Relaxed structures: C2/m Al2O3(100) on P63/mmc WSe2(0001)

4 cells of Al2O3(100) on 7 of WSe2(0001), with [010] along [1-100]; the film is strained by +2.9% and −1.6% in the plane and −0.9% along its normal. The learned potential PET-MAD placed the film on the substrate, for up to three pairs of terminations. DFT then relaxed up to 6 Å on each side of the interface, with the rest of the substrate held and the rest of the film rigid, and the same atoms of each slab alone.

The strained slab of C2/m Al2O3(100) alone (64 Al and 96 O atoms), relaxed in r2SCAN+rVV10:
160
Lattice="0 5.7146 0 -11.5476 -2.8573 0 0 0 34.56" pbc="T T F"
O -10.616 -1.47 6.9
O -7.339 -1.469 6.878
O -10.616 1.388 6.9
O -7.339 1.388 6.878
O -4.842 1.388 6.9
O -1.565 1.388 6.878
O -4.842 4.245 6.9
O -1.565 4.245 6.878
Al -6.094 -0.041 7.138
Al -0.321 -0.041 7.139
Al -6.095 2.816 7.138
Al -0.32 2.817 7.139
Al -8.972 -1.469 7.663
Al -8.972 1.388 7.663
Al -3.198 1.388 7.663
Al -3.198 4.245 7.663
O -8.957 -0.041 8.691
O -3.183 -0.041 8.691
O -8.957 2.816 8.691
O -3.183 2.816 8.691
O -6.119 -0.04 8.953
O -0.346 -0.04 8.953
O -6.119 2.817 8.953
O -0.346 2.817 8.953
Al -6.08 -1.469 9.941
Al -6.08 1.388 9.941
Al -0.306 1.388 9.941
Al -0.306 4.245 9.941
Al -9.048 -0.041 10.565
Al -3.274 -0.041 10.565
Al -9.048 2.817 10.565
Al -3.274 2.817 10.565
O -10.251 -1.469 10.669
O -10.251 1.388 10.669
O -4.478 1.388 10.669
O -4.478 4.245 10.669
O -7.686 -1.47 10.757
O -7.686 1.387 10.757
O -1.912 1.387 10.757
O -1.912 4.245 10.757
O -8.889 -0.038 12.508
O -3.116 -0.038 12.508
O -8.889 2.82 12.508
O -3.116 2.82 12.508
O -6.297 -0.046 12.613
O -0.523 -0.046 12.613
O -6.297 2.811 12.613
O -0.523 2.811 12.613
Al -7.511 -1.474 12.677
Al -7.511 1.383 12.677
Al -1.737 1.383 12.677
Al -1.737 4.241 12.677
Al -10.476 -0.045 13.386
Al -4.702 -0.045 13.386
Al -10.476 2.813 13.386
Al -4.702 2.813 13.386
O -10.418 -1.472 14.386
O -10.418 1.385 14.386
O -4.644 1.385 14.386
O -4.644 4.242 14.386
O -7.624 -1.469 14.527
O -7.624 1.388 14.527
O -1.85 1.388 14.527
O -1.85 4.245 14.527
Al -7.569 -0.04 15.527
Al -1.795 -0.04 15.527
Al -7.569 2.818 15.527
Al -1.795 2.818 15.527
Al -10.533 -1.47 16.235
Al -10.533 1.388 16.235
Al -4.759 1.388 16.235
Al -4.759 4.245 16.235
O -5.972 -0.04 16.297
O -0.199 -0.04 16.297
O -5.972 2.817 16.297
O -0.199 2.817 16.297
O -9.154 -0.045 16.404
O -3.381 -0.045 16.404
O -9.154 2.812 16.404
O -3.381 2.812 16.404
O -10.356 -1.466 18.157
O -10.356 1.391 18.157
O -4.583 1.391 18.157
O -4.583 4.248 18.157
O -7.763 -1.475 18.262
Al -8.978 -0.045 18.326
Al -3.204 -0.045 18.326
O -7.763 1.383 18.262
O -1.989 1.383 18.262
Al -8.978 2.812 18.326
Al -3.204 2.812 18.326
O -1.989 4.24 18.262
Al -6.169 -1.473 19.034
Al -6.169 1.384 19.034
Al -0.395 1.384 19.034
Al -0.395 4.241 19.034
O -6.111 -0.044 20.034
O -0.337 -0.044 20.034
O -6.111 2.814 20.034
O -0.337 2.814 20.034
O -9.091 -0.041 20.176
O -3.317 -0.041 20.176
O -9.091 2.817 20.176
O -3.317 2.817 20.176
Al -9.036 -1.469 21.176
Al -9.036 1.389 21.176
Al -3.262 1.389 21.176
Al -3.262 4.246 21.176
O -7.439 -1.469 21.945
Al -6.226 -0.041 21.884
Al -0.452 -0.041 21.884
O -7.439 1.388 21.945
O -1.665 1.388 21.945
Al -6.226 2.816 21.884
Al -0.452 2.816 21.884
O -1.665 4.246 21.945
O -10.621 -1.474 22.053
O -10.621 1.384 22.053
O -4.847 1.384 22.053
O -4.847 4.241 22.053
O -6.055 -0.044 23.799
O -0.281 -0.044 23.799
O -6.055 2.814 23.799
O -0.281 2.814 23.799
O -9.259 -0.045 23.885
O -3.485 -0.045 23.885
O -9.259 2.812 23.885
O -3.485 2.812 23.885
Al -10.464 -1.474 23.997
Al -10.464 1.384 23.997
Al -4.69 1.384 23.997
Al -4.69 4.241 23.997
Al -7.658 -0.045 24.621
Al -1.884 -0.045 24.621
Al -7.658 2.812 24.621
Al -1.884 2.812 24.621
O -7.618 -1.474 25.608
O -7.618 1.383 25.608
O -1.845 1.383 25.608
O -1.845 4.241 25.608
O -10.554 -1.475 25.87
O -10.554 1.382 25.87
O -4.78 1.382 25.87
O -4.78 4.24 25.87
Al -10.541 -0.046 26.9
Al -4.767 -0.046 26.9
Al -10.541 2.811 26.9
Al -4.767 2.811 26.9
Al -7.645 -1.473 27.422
Al -7.645 1.384 27.422
Al -1.871 1.384 27.422
Al -1.871 4.241 27.422
O -8.895 -0.046 27.666
O -6.402 -0.045 27.688
O -3.121 -0.046 27.666
O -0.628 -0.045 27.688
O -8.895 2.812 27.666
O -6.402 2.812 27.688
O -3.121 2.812 27.666
O -0.628 2.812 27.688
